Relaxed structures from a DFT study of a Si dangling bond (backed by two Si and one Ge, a model of the Pb1 centre) near the interface of SiO2 on Si0.5Ge0.5(001) strained to Si

They can include metastable forms and reference structures, such as a clean host or a free molecule. Learned potentials proposed many of the starting structures, and made any amorphous part.

A reaction's end (Ge44H6O69Si89), relaxed in r2SCAN:
208
Lattice="10.8886 0 0 0 10.8886 0 0.5626 0.159 30.5215" pbc="T T T"
O 2.873 8.159 0.135
O 8.386 2.669 0.251
Si 4.408 4.146 0.625
Si 1.701 7.084 0.587
Si 3.943 9.321 0.626
Si 1.324 1.242 0.702
Si 9.148 9.102 0.744
Si 7.291 1.542 0.761
Si 9.454 3.783 0.841
Si 7.509 7.35 0.755
Si 2.81 5.394 1.864
Ge 5.63 8.23 1.94
Ge 5.729 2.8 2.046
Si 8.32 5.498 1.993
Ge 0.148 8.231 1.962
Si 2.817 10.88 2
Si 8.288 10.821 2.114
Ge 0.115 2.634 2.174
Ge 4.214 6.765 3.302
Ge 4.225 1.39 3.357
Si 1.543 4.085 3.392
Ge 9.72 6.793 3.427
Si 1.498 9.556 3.428
Si 7.029 4.163 3.469
Si 6.887 9.555 3.482
Ge 9.628 1.266 3.555
Si 2.886 8.178 4.737
Si 2.896 2.768 4.787
Si 8.333 2.769 4.85
Ge 0.181 5.399 4.848
Ge 5.565 5.437 4.828
Si 8.314 8.195 4.793
Ge 0.154 10.813 4.927
Ge 5.539 10.9 4.869
Ge 1.555 1.388 6.223
Ge 6.973 1.402 6.239
Si 4.203 4.089 6.234
Ge 1.579 6.821 6.209
Ge 6.982 6.828 6.22
Si 4.162 9.512 6.217
Si 9.676 4.069 6.257
Si 9.62 9.49 6.27
Si 2.88 5.43 7.638
Si 8.31 5.412 7.614
Ge 0.16 8.174 7.636
Ge 5.585 8.217 7.633
Si 2.844 10.856 7.624
Si 8.3 10.878 7.636
Ge 0.172 2.75 7.67
Ge 5.595 2.777 7.651
Ge 4.189 1.361 9.005
Ge 9.661 6.77 9.023
Si 1.517 9.532 9.048
Si 6.958 9.564 9.041
Ge 9.644 1.355 9.068
Si 1.565 4.092 9.056
Si 6.994 4.101 9.053
Ge 4.213 6.812 9.062
Si 2.912 2.752 10.442
Si 8.314 8.189 10.372
Ge 5.554 10.896 10.442
Si 8.313 2.764 10.47
Ge 5.615 5.42 10.472
Ge 11.049 5.398 10.452
Si 2.863 8.216 10.454
Ge 11.031 10.846 10.482
Ge 1.581 1.366 11.841
Ge 7.016 6.848 11.84
Si 9.596 9.482 11.82
Ge 6.909 1.412 11.867
Si 4.243 4.071 11.878
Si 9.675 4.08 11.873
Ge 1.549 6.797 11.855
Si 4.177 9.581 11.862
Ge 11.086 2.732 13.243
Si 2.915 5.406 13.247
Si 8.37 5.476 13.245
Ge 10.97 8.14 13.227
Ge 5.586 8.242 13.203
Si 8.198 10.804 13.16
Si 2.879 10.904 13.329
Ge 5.592 2.8 13.402
Ge 9.606 1.234 14.458
Si 1.585 4.084 14.642
Ge 4.281 6.827 14.621
Si 1.47 9.473 14.575
Si 7.083 4.2 14.702
Si 6.927 9.522 14.683
Ge 9.679 6.775 14.775
Ge 4.163 1.419 14.857
Si 8.703 2.917 15.844
Si 2.773 8.114 15.943
Si 10.938 10.768 15.868
Ge 11.08 5.296 16.122
Ge 5.838 5.692 16.126
Si 8.286 8.222 16.091
Si 2.968 3.007 16.238
Ge 5.524 10.785 16.18
O 0.987 1.028 16.548
H 7.531 1.968 16.476
Si 4.232 4.584 17.352
Si 1.8 6.532 17.381
Si 3.908 9.513 17.388
Si 9.466 9.744 17.369
Si 7.124 0.945 17.607
Si 9.913 3.788 17.586
Si 0.671 2.131 17.72
O 2.198 2.747 17.71
Ge 6.965 7.164 17.788
O 3.088 5.645 17.897
O 8.415 10.918 17.927
H 2.995 10.49 18.05
O 5.02 3.942 18.629
O 1.117 7.192 18.708
O 10.018 8.962 18.701
O 6.804 1.982 18.793
Si 5.34 8.525 18.899
O 11.199 1.2 19.017
Si 6.308 3.403 19.429
O 7.529 4.463 19.496
O 9.61 6.433 19.525
Si 10.662 7.67 19.459
Si 8.037 6.008 19.678
O 5.909 9.863 19.713
O 4.802 7.499 20.067
Si 10.919 1.249 20.601
O 5.81 3.109 20.918
O 11.095 8.159 20.939
O 9.329 1.177 20.978
O 0.653 2.626 21.146
Si 5.642 10.403 21.231
O 0.714 10.805 21.246
O 4.646 0.78 21.315
O 7.745 6.341 21.258
O 3.233 2.947 21.566
Si 4.586 7.654 21.67
Si 4.694 2.332 21.781
O 7.054 10.881 21.821
O 1.592 4.982 21.887
Si 10.963 9.461 21.89
O 3.054 7.272 22.006
Si 8.607 0.254 22.108
Si 1.747 3.36 22.066
O 4.957 9.187 22.06
O 9.377 9.719 22.142
O 5.529 6.661 22.516
Si 7.032 6.102 22.697
Si 2.33 6.077 22.822
O 7.009 4.538 23.143
O 5.213 2.516 23.306
O 0.811 9.185 23.293
O 8.732 0.977 23.54
O 1.438 2.866 23.572
O 3.466 5.239 23.616
O 1.339 6.699 23.928
O 7.728 6.955 23.886
Si 6.219 3.499 24.118
H 1.915 3.252 24.314
Si 0.68 8.075 24.457
O 10.031 7.772 24.764
Si 8.109 1.211 25.003
O 7.22 2.565 24.974
O 5.356 4.383 25.166
Si 3.928 5.124 25.15
Si 8.605 7.219 25.217
O 7.215 10.799 25.425
O 2.765 4.204 25.818
O 4.043 6.583 25.823
O 1.385 8.612 25.791
O 9.35 1.44 26.014
O 8.763 5.813 26.023
O 7.968 8.356 26.19
O 5.451 8.836 26.201
Si 6.899 9.553 26.422
H 2.836 10.607 26.361
O 0.79 2.676 26.668
Si 4.56 7.669 26.91
Si 2.162 9.44 26.94
Si 10.182 2.232 27.144
Si 2.065 3.559 27.122
O 9.39 3.611 27.493
Si 9.004 5.19 27.498
O 3.275 8.412 27.562
O 3.158 2.616 27.843
O 5.321 4.164 27.917
O 6.935 10.171 27.927
O 5.436 6.844 28.007
O 1.659 4.771 28.099
O 1.109 9.953 28.061
O 5.422 1.462 28.247
O 10.219 6.035 28.194
O 7.635 5.364 28.335
O 10.365 1.184 28.373
Si 4.608 2.83 28.519
Si 6.048 5.461 28.591
Si 6.185 0.237 28.997
Si 0.613 5.536 29.059
Si 11.036 10.765 29.076
O 9.925 9.747 29.687
O 1.429 6.732 29.779
H 7.77 7.28 29.846
O 5.114 10.226 29.818
O 7.272 0.917 29.974
O 4.459 3.132 30.106
O 10.934 4.475 30.127
H 2.457 2.3 30.223
O 5.771 5.396 30.196
O 0.966 0.334 30.388

A reaction's end (Ge44H6O69Si89), relaxed in r2SCAN:
208
Lattice="10.8886 0 0 0 10.8886 0 0.5626 0.159 30.5215" pbc="T T T"
O 2.864 8.152 0.134
O 8.378 2.661 0.249
Si 4.393 4.142 0.626
Si 1.691 7.078 0.586
Si 3.935 9.314 0.624
Si 1.315 1.23 0.706
Si 9.135 9.095 0.738
Si 7.28 1.537 0.758
Si 9.448 3.775 0.836
Si 7.498 7.34 0.751
Si 2.797 5.388 1.866
Ge 5.62 8.22 1.937
Ge 5.717 2.793 2.042
Si 8.309 5.488 1.988
Ge 0.135 8.224 1.958
Si 2.809 10.869 2.001
Si 8.275 10.812 2.11
Ge 0.106 2.625 2.172
Ge 4.204 6.756 3.302
Ge 4.215 1.381 3.354
Si 1.532 4.075 3.39
Ge 9.709 6.783 3.421
Si 1.487 9.544 3.426
Si 7.019 4.152 3.467
Si 6.877 9.544 3.478
Ge 9.619 1.254 3.551
Si 2.874 8.166 4.737
Si 2.885 2.757 4.785
Si 8.319 2.754 4.847
Ge 0.166 5.385 4.843
Ge 5.554 5.425 4.827
Si 8.304 8.183 4.789
Ge 0.142 10.8 4.925
Ge 5.529 10.888 4.863
Ge 1.545 1.376 6.22
Ge 6.961 1.384 6.239
Si 4.192 4.075 6.233
Ge 1.564 6.804 6.203
Ge 6.972 6.815 6.218
Si 4.154 9.502 6.213
Si 9.663 4.055 6.251
Si 9.609 9.475 6.268
Ge 5.583 2.76 7.649
Si 2.861 5.413 7.633
Si 8.299 5.395 7.61
Ge 0.148 8.155 7.632
Ge 5.576 8.206 7.629
Si 2.837 10.846 7.62
Si 8.286 10.856 7.637
Ge 0.156 2.733 7.666
Ge 4.18 1.346 9.01
Si 6.984 4.082 9.048
Ge 4.193 6.802 9.047
Ge 9.648 6.752 9.021
Si 1.51 9.516 9.034
Ge 9.628 1.336 9.063
Si 1.546 4.073 9.054
Si 6.949 9.54 9.051
Si 2.888 2.734 10.443
Ge 5.589 5.404 10.445
Si 2.857 8.211 10.447
Si 8.302 8.156 10.385
Ge 5.548 10.881 10.447
Si 8.297 2.742 10.47
Ge 11.031 5.377 10.453
Ge 11.019 10.818 10.463
Ge 1.563 1.327 11.832
Ge 1.54 6.786 11.837
Ge 6.981 6.805 11.835
Si 9.598 9.461 11.815
Ge 6.901 1.393 11.879
Si 4.226 4.064 11.861
Si 9.66 4.054 11.874
Si 4.172 9.566 11.869
Ge 11.063 2.683 13.234
Si 2.918 5.423 13.233
Si 8.298 5.399 13.244
Ge 10.973 8.115 13.226
Ge 5.594 8.236 13.207
Si 8.216 10.786 13.158
Si 2.87 10.889 13.336
Ge 5.551 2.79 13.387
Ge 9.584 1.23 14.487
Si 1.623 4.039 14.588
Ge 4.297 6.817 14.635
Si 1.462 9.456 14.588
Si 7.043 4.11 14.748
Ge 9.591 6.768 14.71
Si 6.93 9.529 14.677
Ge 4.15 1.413 14.861
Ge 10.779 4.993 15.855
Si 10.941 10.761 15.872
Si 8.448 2.674 15.986
Si 2.876 8.203 15.96
Ge 5.855 5.679 16.134
Si 8.284 8.225 16.1
Ge 5.651 10.912 16.169
Si 2.967 3.025 16.266
O 1.002 1.016 16.554
H 0.951 5.949 16.814
Si 7.359 1.175 17.416
Si 4.277 4.581 17.39
Si 4.037 9.629 17.368
Si 9.476 9.75 17.377
Si 9.836 3.723 17.564
Si 2.045 6.736 17.559
Si 0.646 2.118 17.717
O 2.147 2.793 17.712
Ge 6.985 7.156 17.805
O 8.424 10.905 17.913
O 3.18 5.674 17.999
H 3.085 10.566 18.032
O 6.863 1.996 18.738
O 5.063 3.937 18.657
O 10.048 8.959 18.702
O 1.199 7.259 18.823
Si 5.382 8.559 18.906
O 11.194 1.197 19.025
Si 6.369 3.376 19.424
O 7.569 4.464 19.524
O 9.66 6.429 19.519
Si 10.679 7.695 19.503
Si 8.082 6.006 19.689
O 5.963 9.853 19.758
O 4.764 7.538 20.041
Si 10.925 1.259 20.611
O 5.874 3.051 20.911
O 9.338 1.203 20.998
O 11.061 8.175 20.995
O 0.682 2.633 21.134
O 4.639 0.765 21.336
O 7.8 6.353 21.27
Si 5.66 10.405 21.259
O 0.714 10.815 21.266
O 3.273 2.974 21.518
Si 4.588 7.661 21.653
Si 4.719 2.327 21.767
O 1.61 4.988 21.877
Si 10.953 9.488 21.933
O 7.052 10.917 21.87
Si 1.789 3.366 22.043
O 3.056 7.285 22.004
Si 8.607 0.293 22.133
O 4.983 9.178 22.082
O 9.372 9.755 22.183
O 5.535 6.634 22.452
Si 7.04 6.101 22.686
Si 2.334 6.088 22.816
O 7.018 4.539 23.139
O 5.207 2.534 23.301
O 0.808 9.21 23.333
O 1.504 2.852 23.546
O 8.743 1.023 23.56
O 3.468 5.256 23.618
O 1.333 6.706 23.915
O 7.69 6.962 23.896
Si 6.216 3.511 24.116
H 1.971 3.244 24.291
Si 0.666 8.069 24.467
O 10.013 7.756 24.741
Si 8.096 1.226 25.017
O 7.202 2.576 24.99
O 5.358 4.403 25.162
Si 3.924 5.132 25.152
Si 8.587 7.221 25.216
O 7.205 10.804 25.416
O 2.766 4.2 25.811
O 4.028 6.588 25.832
O 1.351 8.572 25.824
O 9.325 1.439 26.045
O 8.747 5.818 26.028
O 7.967 8.367 26.188
O 5.447 8.835 26.197
H 2.799 10.591 26.326
Si 6.891 9.559 26.416
O 0.777 2.678 26.659
Si 4.553 7.675 26.914
Si 2.143 9.431 26.94
Si 2.051 3.561 27.111
Si 10.174 2.237 27.156
O 9.386 3.619 27.502
Si 8.989 5.196 27.503
O 3.273 8.425 27.567
O 3.139 2.619 27.843
O 5.302 4.166 27.917
O 6.923 10.178 27.92
O 5.426 6.848 28.011
O 1.638 4.778 28.08
O 1.105 9.96 28.067
O 5.402 1.462 28.248
O 10.2 6.043 28.204
O 7.618 5.359 28.337
O 10.371 1.195 28.389
Si 4.589 2.831 28.519
Si 6.032 5.46 28.593
Si 6.171 0.238 28.994
Si 0.6 5.535 29.055
Si 11.027 10.765 29.082
O 9.911 9.745 29.682
O 1.422 6.726 29.777
H 7.756 7.272 29.843
O 5.106 10.22 29.817
O 7.259 0.917 29.969
O 4.44 3.131 30.106
O 10.93 4.467 30.123
H 2.446 2.278 30.216
O 5.755 5.393 30.197
O 0.95 0.317 30.405

A reaction's end (Ge44H6O69Si89), relaxed in r2SCAN:
208
Lattice="10.8886 0 0 0 10.8886 0 0.5626 0.159 30.5215" pbc="T T T"
O 2.864 8.157 0.134
O 8.378 2.667 0.251
Si 4.396 4.143 0.625
Si 1.692 7.082 0.584
Si 3.935 9.319 0.623
Si 1.316 1.239 0.704
Si 9.139 9.101 0.742
Si 7.282 1.541 0.759
Si 9.447 3.781 0.839
Si 7.5 7.347 0.755
Si 2.8 5.392 1.864
Ge 5.621 8.228 1.938
Ge 5.72 2.798 2.045
Si 8.312 5.495 1.993
Ge 0.139 8.23 1.961
Si 2.811 10.877 2
Si 8.279 10.819 2.113
Ge 0.106 2.633 2.173
Ge 4.205 6.764 3.301
Ge 4.218 1.388 3.356
Si 1.534 4.083 3.392
Ge 9.713 6.791 3.426
Si 1.49 9.553 3.427
Si 7.019 4.16 3.469
Si 6.879 9.552 3.48
Ge 9.62 1.264 3.554
Si 2.877 8.176 4.737
Si 2.889 2.766 4.786
Si 8.322 2.765 4.849
Ge 0.174 5.396 4.848
Ge 5.556 5.436 4.827
Si 8.308 8.193 4.792
Ge 0.145 10.81 4.926
Ge 5.533 10.898 4.867
Ge 1.548 1.385 6.222
Ge 6.966 1.396 6.242
Si 4.195 4.087 6.233
Ge 1.571 6.819 6.211
Ge 6.974 6.827 6.219
Si 4.155 9.511 6.214
Si 9.664 4.068 6.252
Si 9.613 9.486 6.27
Ge 5.588 2.776 7.649
Si 2.873 5.426 7.64
Si 8.304 5.412 7.612
Ge 0.153 8.172 7.639
Ge 5.578 8.217 7.631
Si 2.838 10.854 7.622
Si 8.292 10.869 7.641
Ge 0.157 2.746 7.664
Ge 4.181 1.362 9.003
Si 1.543 4.091 9.048
Si 6.99 4.097 9.049
Ge 9.649 6.772 9.026
Si 1.515 9.53 9.047
Ge 9.64 1.346 9.067
Ge 4.208 6.813 9.06
Si 6.949 9.556 9.051
Si 2.882 2.746 10.428
Si 8.308 8.183 10.39
Ge 5.546 10.899 10.443
Si 8.306 2.758 10.465
Ge 5.616 5.421 10.465
Ge 11.038 5.399 10.454
Si 2.86 8.214 10.455
Ge 11.031 10.841 10.482
Ge 1.575 1.359 11.85
Si 4.205 4.088 11.839
Si 9.599 9.485 11.828
Ge 6.913 1.407 11.868
Si 9.677 4.059 11.869
Ge 1.536 6.801 11.855
Ge 7.009 6.831 11.864
Si 4.176 9.578 11.863
Si 2.906 5.419 13.245
Ge 10.963 8.132 13.24
Ge 5.594 8.257 13.213
Si 8.205 10.804 13.174
Ge 11.092 2.736 13.252
Ge 5.507 2.774 13.347
Si 8.4 5.456 13.265
Si 2.872 10.891 13.333
Ge 9.617 1.251 14.459
Si 1.606 4.077 14.646
Si 6.838 4.345 14.577
Ge 4.231 6.886 14.618
Si 1.458 9.47 14.59
Si 6.939 9.531 14.693
Ge 9.693 6.755 14.804
Ge 4.168 1.387 14.861
H 7.522 3.376 15.653
Si 10.935 10.766 15.883
Si 2.787 8.181 15.997
Ge 11.131 5.294 16.128
Ge 5.774 5.78 16.142
Si 8.302 8.216 16.094
Si 8.772 2.516 16.242
Si 2.99 2.989 16.235
Ge 5.662 10.899 16.193
O 1.016 1.002 16.564
Si 4.237 4.577 17.355
Si 1.831 6.545 17.399
Si 4.005 9.61 17.363
Si 9.476 9.723 17.399
Si 7.38 1.108 17.499
Si 0.704 2.105 17.741
O 2.229 2.725 17.712
Si 10.005 3.826 17.655
Ge 6.982 7.183 17.806
O 3.097 5.628 17.909
H 3.093 10.577 18.042
O 8.392 10.807 18.019
O 5.058 3.953 18.612
O 10.08 8.927 18.695
O 6.828 1.98 18.762
O 1.148 7.146 18.75
Si 5.356 8.556 18.905
O 11.214 1.173 19.029
Si 6.338 3.382 19.411
O 7.553 4.456 19.492
O 9.621 6.417 19.526
Si 10.689 7.641 19.479
Si 8.049 5.998 19.685
O 5.94 9.85 19.752
O 4.766 7.523 20.044
Si 10.923 1.228 20.613
O 5.827 3.091 20.898
O 9.333 1.16 20.986
O 11.098 8.133 20.965
O 0.661 2.603 21.156
O 4.646 0.769 21.324
O 7.759 6.34 21.262
Si 5.648 10.396 21.256
O 0.714 10.783 21.258
O 3.245 2.951 21.534
Si 4.57 7.654 21.653
Si 4.703 2.328 21.763
O 1.588 4.966 21.895
Si 10.96 9.442 21.904
O 7.049 10.881 21.872
O 3.042 7.263 22.002
Si 8.61 0.241 22.119
Si 1.763 3.345 22.062
O 4.95 9.177 22.075
O 9.373 9.701 22.145
O 5.518 6.643 22.474
Si 7.021 6.099 22.689
Si 2.328 6.066 22.822
O 7.006 4.535 23.137
O 5.206 2.522 23.293
O 0.804 9.174 23.313
O 8.762 0.963 23.552
O 1.482 2.837 23.569
O 3.469 5.234 23.615
O 1.339 6.685 23.934
O 7.688 6.954 23.894
Si 6.217 3.495 24.108
H 1.953 3.236 24.307
Si 0.665 8.052 24.464
O 10.013 7.74 24.743
Si 8.111 1.205 25.001
O 7.22 2.556 24.957
Si 3.93 5.118 25.148
O 5.358 4.374 25.166
Si 8.585 7.21 25.214
O 7.211 10.796 25.422
O 2.766 4.201 25.818
O 4.047 6.577 25.821
O 1.346 8.578 25.815
O 9.337 1.436 26.03
O 8.74 5.806 26.025
O 7.967 8.355 26.19
O 5.449 8.832 26.201
H 2.808 10.583 26.33
Si 6.896 9.551 26.42
O 0.781 2.678 26.666
Si 4.556 7.666 26.908
Si 2.145 9.424 26.936
Si 10.176 2.232 27.149
Si 2.057 3.559 27.118
O 9.384 3.609 27.499
Si 8.991 5.188 27.5
O 3.268 8.407 27.557
O 3.146 2.615 27.845
O 5.31 4.163 27.919
O 6.929 10.171 27.924
O 5.43 6.844 28.01
O 1.649 4.772 28.094
O 1.11 9.953 28.068
O 5.412 1.461 28.247
O 10.207 6.036 28.192
O 7.625 5.358 28.343
O 10.368 1.187 28.381
Si 4.597 2.828 28.519
Si 6.039 5.458 28.594
Si 6.177 0.235 28.994
Si 0.602 5.536 29.055
Si 11.032 10.763 29.079
O 9.918 9.745 29.686
O 1.419 6.731 29.777
H 7.761 7.276 29.847
O 5.108 10.223 29.817
O 7.263 0.915 29.973
O 4.448 3.128 30.107
O 10.926 4.476 30.126
H 2.446 2.295 30.221
O 5.759 5.394 30.198
O 0.957 0.326 30.398

A reaction's end (Ge44H6O69Si89), relaxed in r2SCAN:
208
Lattice="10.8886 0 0 0 10.8886 0 0.5626 0.159 30.5215" pbc="T T T"
O 2.864 8.156 0.135
O 8.378 2.665 0.251
Si 4.397 4.144 0.628
Si 1.691 7.082 0.587
Si 3.935 9.318 0.625
Si 1.317 1.238 0.707
Si 9.139 9.101 0.744
Si 7.282 1.54 0.761
Si 9.446 3.78 0.838
Si 7.5 7.346 0.758
Si 2.799 5.391 1.867
Ge 5.62 8.227 1.941
Ge 5.72 2.797 2.047
Si 8.311 5.493 1.994
Ge 0.138 8.228 1.962
Si 2.81 10.875 2.002
Si 8.278 10.818 2.116
Ge 0.104 2.631 2.175
Ge 4.204 6.762 3.305
Ge 4.217 1.387 3.358
Si 1.532 4.081 3.395
Ge 9.711 6.79 3.428
Si 1.489 9.551 3.429
Si 7.019 4.158 3.472
Si 6.878 9.551 3.483
Ge 9.619 1.263 3.558
Si 2.875 8.174 4.742
Si 2.887 2.764 4.789
Ge 5.555 5.433 4.831
Si 8.305 8.191 4.794
Si 8.32 2.763 4.855
Ge 0.17 5.395 4.851
Ge 0.144 10.807 4.929
Ge 5.531 10.897 4.87
Ge 1.548 1.382 6.225
Ge 6.962 1.394 6.248
Si 4.194 4.083 6.237
Ge 1.568 6.816 6.214
Ge 6.973 6.823 6.223
Si 4.154 9.509 6.218
Si 9.663 4.066 6.258
Si 9.611 9.484 6.273
Si 2.869 5.422 7.643
Si 8.3 5.407 7.62
Ge 0.149 8.168 7.643
Ge 5.576 8.213 7.634
Si 2.839 10.853 7.628
Si 8.289 10.866 7.645
Ge 0.16 2.743 7.667
Ge 5.584 2.772 7.658
Ge 4.18 1.357 9.017
Ge 9.649 6.765 9.033
Si 1.51 9.528 9.048
Ge 9.634 1.348 9.067
Si 1.547 4.082 9.056
Si 6.984 4.096 9.061
Ge 4.204 6.808 9.061
Si 6.948 9.549 9.054
Si 2.888 2.745 10.448
Si 8.3 8.17 10.395
Si 8.306 2.755 10.473
Ge 5.603 5.419 10.474
Ge 11.033 5.383 10.456
Si 2.855 8.209 10.453
Ge 11.024 10.843 10.479
Ge 5.552 10.892 10.45
Ge 1.54 6.781 11.848
Si 9.596 9.481 11.819
Ge 1.562 1.359 11.856
Ge 6.914 1.404 11.877
Si 4.222 4.072 11.87
Si 9.663 4.067 11.886
Ge 7.007 6.817 11.871
Si 4.17 9.572 11.859
Ge 10.96 8.118 13.212
Ge 5.587 8.247 13.204
Si 8.219 10.805 13.175
Ge 11.07 2.729 13.268
Si 2.911 5.414 13.257
Si 8.342 5.417 13.289
Si 2.865 10.89 13.325
Ge 5.562 2.796 13.377
Ge 9.605 1.247 14.504
Ge 4.271 6.85 14.628
Si 1.46 9.443 14.558
Si 1.593 4.077 14.657
Si 7.022 4.149 14.746
Si 6.916 9.54 14.676
Ge 4.174 1.395 14.827
Ge 9.644 6.779 14.764
Si 10.937 10.72 15.863
Si 8.377 2.658 15.968
Si 2.805 8.167 15.97
Ge 11.131 5.385 16.098
Ge 5.82 5.711 16.125
Si 8.27 8.237 16.084
Si 3.026 2.996 16.222
Ge 5.619 10.887 16.184
O 1.085 0.889 16.567
Si 10.082 3.605 17.25
Si 7.32 1.165 17.426
Si 4.238 4.599 17.362
Si 1.835 6.579 17.398
Si 3.979 9.6 17.365
Si 9.445 9.752 17.375
Si 0.808 1.998 17.718
O 2.302 2.651 17.713
Ge 6.951 7.184 17.779
O 3.074 5.633 17.913
O 8.418 10.928 17.92
H 3.06 10.552 18.051
O 5.022 3.971 18.645
H 9.654 3.995 18.605
O 6.818 2.008 18.732
O 1.124 7.209 18.72
O 10.005 8.96 18.703
Si 5.345 8.555 18.895
O 11.228 1.19 19.04
Si 6.334 3.405 19.392
O 7.557 4.479 19.426
O 9.61 6.411 19.47
Si 10.65 7.667 19.451
Si 8.026 6.03 19.657
O 5.947 9.848 19.735
O 4.768 7.526 20.046
Si 10.942 1.231 20.627
O 5.87 3.11 20.896
O 11.058 8.132 20.946
O 9.352 1.175 20.991
O 0.692 2.604 21.159
O 7.76 6.335 21.246
Si 5.656 10.409 21.233
O 4.664 0.791 21.296
O 0.721 10.774 21.254
O 3.278 2.978 21.517
Si 4.734 2.346 21.748
Si 4.578 7.669 21.654
O 7.057 10.895 21.849
O 1.604 4.971 21.898
Si 10.952 9.436 21.897
O 3.051 7.275 22.009
Si 8.613 0.256 22.117
Si 1.797 3.351 22.061
O 4.952 9.199 22.061
O 9.372 9.714 22.15
O 5.534 6.669 22.479
Si 7.034 6.112 22.684
Si 2.341 6.073 22.826
O 7.014 4.551 23.141
O 5.228 2.529 23.282
O 0.805 9.159 23.296
O 8.756 0.977 23.549
O 1.528 2.828 23.563
O 3.486 5.241 23.616
O 1.35 6.683 23.94
O 7.721 6.967 23.877
Si 6.228 3.505 24.109
H 1.981 3.235 24.309
Si 0.679 8.055 24.466
O 10.033 7.743 24.768
Si 8.111 1.211 25.003
O 7.228 2.568 24.962
O 5.364 4.376 25.167
Si 3.936 5.12 25.153
Si 8.595 7.216 25.215
O 7.21 10.803 25.419
O 2.77 4.2 25.814
O 4.048 6.578 25.827
O 1.377 8.601 25.798
O 9.343 1.435 26.027
O 8.734 5.81 26.024
O 7.968 8.363 26.182
O 5.45 8.834 26.199
Si 6.896 9.556 26.417
H 2.826 10.601 26.357
O 0.784 2.679 26.662
Si 4.561 7.668 26.912
Si 2.157 9.435 26.942
Si 10.18 2.232 27.147
Si 2.059 3.56 27.117
O 9.386 3.61 27.492
Si 8.992 5.188 27.498
O 3.274 8.41 27.563
O 3.148 2.617 27.845
O 5.309 4.166 27.919
O 6.928 10.174 27.922
O 5.438 6.847 28.011
O 1.649 4.775 28.09
O 1.106 9.949 28.064
O 5.412 1.462 28.248
O 10.209 6.036 28.188
O 7.627 5.355 28.344
O 10.371 1.187 28.379
Si 4.598 2.83 28.521
Si 6.041 5.459 28.596
Si 6.177 0.236 28.995
Si 0.603 5.535 29.054
Si 11.033 10.762 29.079
O 9.917 9.747 29.688
O 1.42 6.729 29.778
H 7.76 7.277 29.849
O 5.108 10.221 29.817
O 7.263 0.915 29.974
O 4.45 3.13 30.108
O 10.923 4.472 30.12
H 2.449 2.296 30.227
O 5.76 5.395 30.2
O 0.962 0.326 30.394
